Relaxed structures from a DFT study of PdH (Fm-3m)

They can include metastable forms and reference structures, such as a clean host or a free molecule. Learned potentials proposed many of the starting structures, and made any amorphous part.

A crystal (1 H and 1 Pd atoms), relaxed in rev-vdW-DF2:
2
Lattice="0 2.0563 2.0563 2.0563 0 2.0563 2.0563 2.0563 0" pbc="T T T"
H 0 0 0
Pd 2.056 2.056 2.056
